Relaxed surfaces of Gd3MgO (Pm-3m)

Miller indices refer to the conventional cell with roughly a = 4.9 Å. A slab's termination, or an adsorbate's site, needn't be the most stable one. Unless it was free, the lattice is the bulk crystal's, which may come from another functional.

A (100) slab (6 Gd, 2 Mg and 2 O atoms, net moment 1.8 μB), relaxed in r2SCAN+rVV10 with the first 5 atoms held:
10
Lattice="4.8559 0 0 0 4.8559 0 0 0 22.7495" pbc="T T F"
Gd 2.428 2.428 6.524
Mg 0 0 6.663
Gd 2.428 0 8.916
Gd 0 2.428 8.916
O 2.428 2.428 8.871
Gd 2.428 2.428 11.318
Mg 0 0 11.394
Gd 2.428 0 13.814
Gd 0 2.428 13.814
O 2.428 2.428 13.774

A (100) slab with H added as an adsorbate (6 Gd, 1 H, 2 Mg and 2 O atoms, net moment 1.1 μB), relaxed in r2SCAN+rVV10 with the first 5 atoms held:
11
Lattice="4.8559 0 0 0 4.8559 0 0 0 22.7495" pbc="T T F"
Gd 2.428 2.428 6.524
Mg 0 0 6.663
Gd 2.428 0 8.916
Gd 0 2.428 8.916
O 2.428 2.428 8.871
Gd 2.428 2.427 11.342
Mg 0 0 11.386
Gd 2.428 0.001 13.839
Gd 0 2.429 13.84
O 2.428 2.43 13.832
H 0 0.003 14.45

A (100) slab with H added as an adsorbate (6 Gd, 1 H, 2 Mg and 2 O atoms, net moment 1.3 μB), relaxed in r2SCAN+rVV10 with the first 5 atoms held:
11
Lattice="4.8559 0 0 0 4.8559 0 0 0 22.7495" pbc="T T F"
Gd 2.428 0 6.442
Gd 0 2.428 6.442
O 2.428 2.428 6.47
Mg 0 0 8.889
Gd 2.428 2.428 8.916
Gd 2.427 0 11.331
Gd 4.834 2.428 11.268
O 2.408 2.428 11.415
Mg 0.008 0 13.57
H 2.204 0 13.602
Gd 2.409 2.428 13.74

A (100) slab with H added as an adsorbate (6 Gd, 1 H, 2 Mg and 2 O atoms, net moment 1.4 μB), relaxed in r2SCAN+rVV10 with the first 5 atoms held:
11
Lattice="4.8559 0 0 0 4.8559 0 0 0 22.7495" pbc="T T F"
Gd 2.428 2.428 6.524
Mg 0 0 6.663
Gd 2.428 0 8.916
Gd 0 2.428 8.916
O 2.428 2.428 8.871
Gd 2.428 2.428 11.33
Mg 4.849 0.007 11.394
O 2.363 2.493 13.686
Gd 2.527 0.011 13.909
Gd 4.845 2.329 13.909
H 3.948 0.907 15.326
